Relaxed point defects in Ba3V4O13 (C2/c)

Each is one defect in a periodic cell, named by the atoms that it adds and removes. Nearby atoms may have rearranged, and its site needn't be the most stable one. Unless it was free, the lattice is the bulk crystal's, which may come from another functional.

Pr in place of one Ba atom (Ba17O78PrV24, charge +1), relaxed in r2SCAN:
120
Lattice="3.9701 0 -9.4421 -11.9928 0 -9.7776 7.9815 13.3176 0.1678" pbc="T T T"
O -2.896 7.321 -18.519
V -2.357 8.718 -17.798
O -6.559 1.246 -17.466
O -1.033 8.215 -16.696
Ba -4.509 2.951 -16.16
O -3.683 5.653 -15.973
V 0.293 8.714 -15.595
O 0.254 12.617 -15.509
O -7.091 2.843 -14.988
O 0.83 7.316 -14.875
O -2.157 3.038 -14.766
O -2.267 11.861 -14.693
V -3.507 6.146 -14.358
O -0.187 9.927 -14.401
V -0.629 11.673 -14.376
V -0.562 2.741 -14.305
O -3.9 7.921 -14.339
O 4.127 12.37 -14.19
O -1.907 5.867 -13.899
O -4.866 1.62 -13.753
O -4.559 5.262 -13.371
O 3.425 9.724 -13.207
V -4.333 0.186 -13.097
V -4.368 9.05 -13.076
O -0.369 12.183 -12.786
O -0.379 3.235 -12.694
Ba -7.496 1.537 -12.594
Ba 0.48 5.937 -12.501
O -5.623 8.42 -12.195
O 2.439 3.95 -12.123
O 2.38 12.861 -12.076
O -3.021 0.644 -11.966
Ba -3.019 3.539 -11.968
O -3.021 9.481 -11.973
Ba -3.017 12.285 -11.973
O -8.478 3.95 -11.819
Ba 4.963 7.997 -11.804
O -0.419 8.421 -11.743
O 7.542 12.861 -11.522
Ba -6.516 5.936 -11.444
Ba 1.455 1.539 -11.344
Ba 1.502 10.377 -11.322
O -5.659 3.238 -11.24
O 2.341 7.584 -11.068
V -1.676 9.051 -10.867
V -1.708 0.187 -10.836
O -9.74 0.845 -10.692
O -1.474 5.263 -10.571
O 6.502 9.725 -10.402
O -1.175 1.621 -10.18
O -1.154 10.502 -10.226
O -4.128 5.861 -10.045
O 6.801 6.019 -9.945
O 3.842 10.292 -9.885
O -5.83 0.959 -9.636
O 3.577 1.452 -9.561
V -10.727 1.729 -9.647
V -5.478 2.742 -9.629
V -2.529 6.145 -9.586
O -2.145 7.921 -9.605
O -5.842 9.932 -9.547
O 5.635 3.482 -9.423
O 2.318 5.327 -9.357
V 2.557 7.13 -9.448
V 5.435 10.588 -9.41
O 5.792 12.369 -9.41
O -3.883 3.041 -9.166
V 10.552 11.68 -9.238
O -3.776 11.878 -9.248
O 1.055 2.842 -8.951
O 4.14 7.509 -9.014
O 1.131 11.71 -8.895
O -6.541 3.61 -8.639
O 1.478 7.993 -8.469
V 1.71 4.167 -8.192
V 1.661 13.137 -8.22
O 9.661 12.623 -8.109
O -2.352 5.653 -7.971
Ba -1.527 2.953 -7.777
O 5.613 10.097 -7.796
Ba -1.494 11.794 -7.772
O -7.605 0.47 -7.559
Ba 6.45 7.36 -7.55
O 0.495 4.859 -7.306
Ba -5.003 5.348 -7.249
Pr 2.977 0.923 -7.086
O 2.979 3.456 -7.083
O 8.381 9.333 -7.13
Ba 2.975 9.772 -7.083
O 2.978 12.689 -7.085
O -2.422 9.33 -7.043
O -2.403 0.471 -6.943
O 5.464 4.858 -6.86
Ba -0.492 7.359 -6.613
O 0.523 1.25 -6.474
O 0.338 10.102 -6.372
Ba 7.446 11.792 -6.395
V 4.249 4.166 -5.973
O -3.471 3.611 -5.854
V 4.292 13.139 -5.948
O 4.479 7.995 -5.698
O 4.823 11.712 -5.274
O 1.819 7.512 -5.152
O -4.178 0.959 -4.864
V 0.72 1.731 -4.85
O 3.638 5.329 -4.812
V 0.519 10.59 -4.758
O 0.328 3.484 -4.733
V 3.401 7.133 -4.717
O 2.379 1.446 -4.605
O 2.112 10.298 -4.284
O -0.839 6.02 -4.216
O 7.102 10.5 -3.939
O -0.267 0.846 -3.807
V -0.27 4.624 -3.518
O 3.616 7.586 -3.097
Ba 4.45 10.38 -2.846
O 0.991 5.148 -2.354
O 6.325 12.187 -1.387
V 2.257 4.624 -1.198

Pr in place of one Ba atom (Ba17O78PrV24, charge -1), relaxed in r2SCAN:
120
Lattice="3.9701 0 -9.4421 -11.9928 0 -9.7776 7.9815 13.3176 0.1678" pbc="T T T"
V -2.345 8.663 -17.784
O -6.28 1.196 -17.696
O -1.07 8.252 -16.59
Ba -4.505 2.891 -16.223
O -3.683 5.638 -15.979
V 0.283 8.728 -15.503
O 0.518 12.541 -15.396
O -7.295 2.728 -14.863
O -2.198 2.98 -14.77
O 0.81 7.306 -14.816
O -2.118 11.945 -14.807
V -3.492 6.13 -14.363
V -0.585 2.729 -14.33
O -3.821 7.904 -14.328
O -0.121 9.962 -14.271
V -0.515 11.723 -14.336
O 3.928 12.335 -13.997
O -1.896 5.815 -13.91
O -4.975 1.686 -13.8
O -4.558 5.265 -13.361
O 3.409 9.661 -13.152
V -4.327 9.083 -13.106
V -4.504 0.289 -13.022
O -0.336 12.391 -12.77
Pr -7.611 1.57 -12.694
O -0.394 3.247 -12.725
Ba 0.479 5.951 -12.461
O -5.592 8.444 -12.228
O 2.392 3.962 -12.079
Ba -3.028 3.545 -11.978
O -8.428 3.797 -11.964
O -2.995 9.564 -11.998
Ba -2.982 12.434 -11.956
O 2.123 13.136 -11.97
O -3.128 0.702 -11.945
Ba 4.957 7.955 -11.785
O -0.409 8.456 -11.721
O 7.485 12.884 -11.574
Ba -6.489 5.969 -11.511
Ba 1.479 1.496 -11.36
O -5.818 2.953 -11.339
Ba 1.491 10.439 -11.309
O 2.313 7.63 -11.05
V -1.756 0.218 -10.871
O -9.231 1.002 -10.896
V -1.681 9.108 -10.871
O -1.475 5.284 -10.582
O 6.473 9.711 -10.387
O -1.208 1.649 -10.198
O -1.161 10.566 -10.226
O -4.137 5.858 -10.111
O 4.006 1.347 -10.05
V -10.397 1.732 -9.856
O 3.805 10.277 -9.878
V -5.517 2.652 -9.681
V -2.549 6.169 -9.615
O -2.196 7.944 -9.64
O -5.789 9.819 -9.578
O 5.781 3.509 -9.451
O 5.739 12.368 -9.467
O -5.725 0.889 -9.447
O 2.213 5.357 -9.403
V 2.53 7.134 -9.443
V 5.401 10.59 -9.408
O -3.921 3.071 -9.309
V 10.503 11.59 -9.32
O -3.869 11.928 -9.19
O -6.779 7.207 -9.024
O 4.144 7.439 -9.032
O 1.213 2.743 -8.897
O 1.161 11.626 -8.815
O -6.568 3.558 -8.703
O 1.478 7.989 -8.421
O 9.434 12.475 -8.344
V 1.674 4.19 -8.19
V 1.682 13.042 -8.092
O -2.403 5.679 -7.996
Ba -1.549 2.909 -7.779
O 5.578 10.114 -7.791
Ba -1.505 11.751 -7.748
Ba 6.454 7.3 -7.609
O -7.572 0.373 -7.405
O 0.364 4.831 -7.383
Ba -5.039 5.346 -7.32
Ba 3.026 0.907 -7.225
O 8.332 9.297 -7.209
O -2.392 0.437 -6.971
O 2.958 3.727 -7.014
O -2.44 9.317 -6.991
Ba 2.95 9.758 -7.037
O 3.003 12.566 -6.979
O 5.536 4.787 -6.693
Ba -0.519 7.344 -6.575
Ba 7.506 11.799 -6.426
O 0.472 1.219 -6.339
O 0.305 10.13 -6.308
O -3.524 3.586 -5.93
V 4.342 13.101 -5.909
V 4.244 4.173 -5.843
O 4.523 7.986 -5.717
O 1.852 7.525 -5.169
O 4.894 11.698 -5.203
O -4.154 0.968 -4.867
V 0.631 1.713 -4.728
O 0.245 3.466 -4.714
O 3.724 5.389 -4.675
V 3.438 7.174 -4.701
V 0.462 10.602 -4.683
O 2.234 1.443 -4.176
O -0.84 6.06 -4.174
O 2.073 10.361 -4.234
O 7.159 10.51 -4.02
O -0.462 0.843 -3.77
V -0.31 4.628 -3.49
O 3.637 7.69 -3.096
Ba 4.458 10.4 -2.827
O 1.016 5.109 -2.376
O 6.355 12.073 -1.496
V 2.359 4.592 -1.309
O 2.946 6.011 -0.646

Pr in place of one Ba atom (Ba17O78PrV24, atomic moments summing to 0.9 μB), loosely relaxed in r2SCAN:
120
Lattice="3.9701 0 -9.4421 -11.9928 0 -9.7776 7.9815 13.3176 0.1678" pbc="T T T"
V -2.339 8.668 -17.78
O -6.282 1.186 -17.692
O -1.087 8.264 -16.561
Ba -4.535 2.889 -16.233
O -3.692 5.626 -15.987
V 0.271 8.734 -15.481
O 0.537 12.539 -15.38
O -7.285 2.738 -14.878
O -2.205 2.971 -14.769
O 0.8 7.312 -14.807
O -2.101 11.943 -14.815
V -3.509 6.123 -14.374
V -0.594 2.724 -14.326
O -3.823 7.91 -14.349
V -0.504 11.724 -14.329
O -0.111 9.954 -14.241
O 3.918 12.342 -14.006
O -1.922 5.806 -13.906
O -5.005 1.674 -13.799
O -4.58 5.265 -13.376
O 3.405 9.655 -13.173
V -4.313 9.069 -13.118
V -4.51 0.284 -13.025
O -0.329 12.384 -12.762
Pr -7.626 1.599 -12.691
O -0.403 3.251 -12.726
Ba 0.498 5.926 -12.46
O -5.577 8.443 -12.243
O 2.401 3.957 -12.091
O -3.128 0.704 -11.958
Ba -3.035 3.559 -11.98
O -8.407 3.799 -11.96
O -2.991 9.557 -12.002
Ba -2.977 12.469 -11.958
O 2.134 13.129 -11.959
Ba 4.96 7.952 -11.776
O -0.424 8.451 -11.712
O 7.48 12.884 -11.569
Ba -6.513 5.945 -11.504
Ba 1.497 1.505 -11.372
O -5.799 2.949 -11.332
Ba 1.498 10.439 -11.319
O 2.3 7.645 -11.05
V -1.761 0.219 -10.874
O -9.223 0.997 -10.89
V -1.689 9.098 -10.864
O -1.476 5.29 -10.575
O 6.494 9.719 -10.372
O -1.211 1.644 -10.201
O -1.157 10.547 -10.221
O 4.01 1.349 -10.051
O -4.131 5.865 -10.113
V -10.394 1.736 -9.852
O 3.824 10.273 -9.904
V -5.5 2.643 -9.676
V -2.548 6.171 -9.61
O -2.199 7.958 -9.625
O -5.772 9.796 -9.582
O 5.734 12.385 -9.464
O -5.676 0.868 -9.43
O 5.79 3.499 -9.441
O 2.216 5.353 -9.418
V 2.508 7.14 -9.446
V 5.408 10.598 -9.411
O -3.911 3.087 -9.31
V 10.503 11.582 -9.324
O -3.877 11.928 -9.182
O -6.771 7.214 -9.013
O 4.11 7.466 -9.007
O 1.197 2.758 -8.908
O 1.173 11.634 -8.82
O -6.555 3.541 -8.702
O 1.445 7.984 -8.427
O 9.426 12.458 -8.357
V 1.678 4.196 -8.203
V 1.699 13.039 -8.088
O -2.403 5.681 -7.993
Ba -1.526 2.908 -7.767
O 5.573 10.127 -7.792
Ba -1.503 11.767 -7.755
Ba 6.448 7.299 -7.636
O -7.563 0.37 -7.424
O 0.374 4.842 -7.397
Ba -5.042 5.332 -7.315
Ba 3.037 0.897 -7.229
O 8.333 9.304 -7.228
O -2.42 0.429 -6.961
O 2.954 3.725 -7.022
O -2.456 9.313 -6.969
Ba 2.951 9.728 -7.049
O 2.984 12.549 -6.939
O 5.519 4.8 -6.691
Ba -0.514 7.341 -6.551
O 0.47 1.217 -6.357
Ba 7.508 11.817 -6.424
O 0.309 10.136 -6.313
O -3.535 3.58 -5.927
V 4.329 13.099 -5.884
V 4.23 4.179 -5.848
O 4.539 7.987 -5.707
O 1.87 7.544 -5.174
O 4.911 11.712 -5.179
O -4.15 0.958 -4.842
V 0.631 1.72 -4.746
O 0.244 3.467 -4.736
O 3.712 5.383 -4.678
V 3.447 7.176 -4.697
V 0.462 10.602 -4.688
O 2.232 1.441 -4.191
O -0.841 6.069 -4.176
O 2.066 10.356 -4.224
O 7.162 10.489 -4.027
O -0.462 0.841 -3.795
V -0.298 4.635 -3.497
O 3.647 7.691 -3.093
Ba 4.454 10.387 -2.824
O 1.02 5.124 -2.389
O 6.358 12.06 -1.499
V 2.365 4.604 -1.305
O 2.929 6.04 -0.631

Pr in place of one Ba atom (Ba17O78PrV24, charge +1), loosely relaxed in HSE06:
120
Lattice="3.9701 0 -9.4421 -11.9928 0 -9.7776 7.9815 13.3176 0.1678" pbc="T T T"
O -2.892 7.348 -18.514
V -2.359 8.726 -17.787
O -6.573 1.244 -17.481
O -1.032 8.227 -16.694
Ba -4.507 2.947 -16.155
O -3.682 5.654 -15.945
V 0.294 8.722 -15.599
O 0.206 12.619 -15.534
O -7.092 2.859 -14.984
O 0.825 7.344 -14.873
O -2.15 3.028 -14.771
O -2.274 11.849 -14.689
O -0.194 9.943 -14.43
V -0.65 11.679 -14.391
V -0.567 2.74 -14.321
V -3.499 6.147 -14.345
O -3.901 7.913 -14.312
O 4.121 12.364 -14.159
O -1.912 5.879 -13.897
O -4.859 1.6 -13.755
O -4.531 5.274 -13.35
O 3.448 9.738 -13.186
V -4.339 0.185 -13.086
V -4.368 9.05 -13.071
O -0.376 12.188 -12.82
O -0.379 3.235 -12.724
Ba -7.499 1.553 -12.601
Ba 0.479 5.947 -12.497
O -5.617 8.438 -12.199
O 2.449 3.958 -12.135
O 2.379 12.875 -12.076
O -3.02 0.633 -11.967
Ba -3.021 3.53 -11.971
O -3.019 9.473 -11.974
Ba -3.02 12.27 -11.972
O -8.487 3.957 -11.816
Ba 4.963 7.987 -11.804
O -0.421 8.436 -11.744
O 7.544 12.875 -11.526
Ba -6.518 5.948 -11.446
Ba 1.462 1.555 -11.341
Ba 1.512 10.384 -11.317
O -5.66 3.236 -11.217
O 2.343 7.58 -11.042
V -1.672 9.05 -10.876
V -1.699 0.185 -10.85
O -9.785 0.855 -10.699
O -1.509 5.275 -10.593
O 6.475 9.736 -10.418
O -1.176 1.598 -10.182
O -1.155 10.483 -10.23
O -4.127 5.876 -10.046
O 6.796 5.992 -9.942
O 3.848 10.309 -9.88
O -5.84 0.968 -9.606
V -10.748 1.73 -9.646
V -5.471 2.741 -9.621
V -2.54 6.147 -9.597
O -2.141 7.914 -9.636
O 3.568 1.463 -9.546
O 5.628 3.469 -9.45
O -5.84 9.947 -9.513
V 2.564 7.125 -9.437
V 5.43 10.591 -9.419
O 5.803 12.362 -9.442
O 2.316 5.329 -9.323
O -3.768 11.86 -9.25
O -3.888 3.027 -9.169
V 10.572 11.684 -9.216
O 1.054 2.859 -8.954
O 4.136 7.494 -9.016
O 1.131 11.735 -8.893
O -6.512 3.6 -8.624
O 1.508 7.978 -8.448
V 1.703 4.16 -8.185
V 1.655 13.142 -8.208
O 9.71 12.626 -8.08
O -2.354 5.654 -7.997
Ba -1.532 2.949 -7.786
O 5.614 10.102 -7.819
Ba -1.499 11.778 -7.767
O -7.606 0.456 -7.555
Ba 6.44 7.347 -7.55
O 0.497 4.841 -7.308
Ba -5.003 5.357 -7.25
Pr 2.975 0.935 -7.085
O 2.977 3.455 -7.08
O 8.385 9.323 -7.13
Ba 2.979 9.771 -7.08
O 2.978 12.702 -7.084
O -2.427 9.318 -7.036
O -2.404 0.458 -6.942
O 5.459 4.838 -6.853
Ba -0.481 7.345 -6.617
O 0.535 1.247 -6.463
Ba 7.45 11.78 -6.395
O 0.34 10.103 -6.342
V 4.251 4.16 -5.976
V 4.298 13.142 -5.957
O -3.495 3.598 -5.876
O 4.455 7.98 -5.718
O 4.817 11.734 -5.272
O 1.825 7.501 -5.153
O -4.173 0.967 -4.894
V 0.744 1.729 -4.855
O 3.639 5.333 -4.841
O 0.338 3.47 -4.71
V 3.396 7.129 -4.731
V 0.523 10.593 -4.743
O 2.389 1.454 -4.617
O 2.105 10.31 -4.281
O -0.832 5.994 -4.227
O 7.104 10.482 -3.937
O -0.222 0.859 -3.801
V -0.267 4.62 -3.52
O 3.615 7.584 -3.126
Ba 4.443 10.386 -2.845
O 0.991 5.137 -2.357
O 6.331 12.19 -1.347
V 2.256 4.618 -1.203

Pr in place of one Ba atom (Ba17O78PrV24, atomic moments summing to 0.9 μB), loosely relaxed in HSE06:
120
Lattice="3.9701 0 -9.4421 -11.9928 0 -9.7776 7.9815 13.3176 0.1678" pbc="T T T"
V -2.431 8.708 -17.806
O -6.573 1.235 -17.496
O -0.98 8.308 -16.664
Ba -4.504 2.939 -16.159
O -3.707 5.609 -15.922
V 0.312 8.738 -15.6
O 0.213 12.61 -15.533
O -7.081 2.882 -14.959
O 0.827 7.321 -14.902
O -2.189 2.997 -14.743
O -2.266 11.835 -14.664
O -0.149 9.968 -14.389
V -0.637 11.679 -14.372
V -0.588 2.749 -14.341
V -3.531 6.123 -14.329
O -3.943 7.888 -14.327
O 4.147 12.381 -14.131
O -1.946 5.866 -13.865
O -4.876 1.607 -13.762
O -4.565 5.26 -13.334
O 3.454 9.754 -13.177
V -4.341 0.208 -13.078
V -4.377 9.027 -13.075
O -0.366 12.209 -12.803
O -0.375 3.242 -12.746
Ba -7.511 1.557 -12.599
Ba 0.489 5.944 -12.557
O 2.457 3.951 -12.162
O -5.628 8.424 -12.202
O 2.38 12.894 -12.064
O -3.032 0.686 -11.96
Ba -3.014 3.558 -11.958
O -3.017 9.427 -11.982
Ba -3.032 12.262 -11.965
O -8.495 3.967 -11.795
Ba 4.967 8.007 -11.8
O -0.405 8.431 -11.748
O 7.519 12.896 -11.545
Ba 1.462 1.547 -11.354
Ba -6.516 5.956 -11.374
Ba 1.499 10.407 -11.348
O -5.664 3.218 -11.198
O 2.344 7.552 -11.046
V -1.712 0.21 -10.854
V -1.664 9.033 -10.886
O -9.798 0.877 -10.727
O -1.413 5.257 -10.586
O 6.458 9.75 -10.406
O -1.17 10.481 -10.253
O -1.171 1.612 -10.179
O -4.039 5.827 -10.112
O 6.77 5.999 -9.922
O 3.821 10.322 -9.907
V -10.758 1.732 -9.655
O -5.844 0.955 -9.578
O 3.557 1.485 -9.55
V -5.453 2.725 -9.604
V -2.473 6.121 -9.616
O -2.097 7.895 -9.634
O -5.868 10.038 -9.578
O 5.771 12.382 -9.463
O 5.619 3.473 -9.437
V 2.572 7.117 -9.435
V 5.395 10.611 -9.428
O 2.368 5.318 -9.297
O -3.857 2.991 -9.193
V 10.542 11.703 -9.248
O -3.789 11.91 -9.247
O 1.043 2.873 -8.978
O -6.759 7.189 -9.035
O 4.134 7.524 -9.018
O 1.123 11.723 -8.899
O -6.475 3.591 -8.596
O 1.5 7.956 -8.451
V 1.716 4.144 -8.183
V 1.642 13.12 -8.192
O 9.659 12.644 -8.094
O -2.324 5.627 -8.013
Ba -1.541 2.933 -7.776
O 5.551 10.136 -7.826
Ba -1.536 11.766 -7.781
O -7.62 0.432 -7.541
Ba 6.464 7.359 -7.528
O 0.516 4.832 -7.302
Ba -5.022 5.474 -7.285
O 8.284 9.37 -7.152
Pr 2.97 0.872 -7.122
O 2.978 3.404 -7.087
Ba 2.971 9.753 -7.067
O 2.968 12.678 -7.071
O -2.407 0.436 -6.961
O -2.382 9.338 -7.025
O 5.437 4.834 -6.857
Ba -0.499 7.358 -6.621
O 0.535 1.257 -6.459
Ba 7.48 11.746 -6.416
O 0.365 10.13 -6.327
V 4.235 4.147 -5.982
V 4.302 13.13 -5.958
O -3.545 3.619 -5.912
O 4.456 7.958 -5.709
O 1.821 7.534 -5.151
O 4.818 11.737 -5.246
O -4.163 0.98 -4.914
V 0.771 1.726 -4.854
O 3.575 5.321 -4.875
O 0.392 3.475 -4.701
V 3.384 7.12 -4.727
V 0.542 10.608 -4.724
O 2.415 1.436 -4.641
O 2.117 10.319 -4.252
O -0.81 5.986 -4.247
O 7.108 10.471 -3.921
O -0.197 0.875 -3.788
V -0.248 4.617 -3.527
O 3.609 7.551 -3.117
Ba 4.475 10.42 -2.771
O 0.983 5.152 -2.344
O 6.327 12.243 -1.392
V 2.244 4.625 -1.187
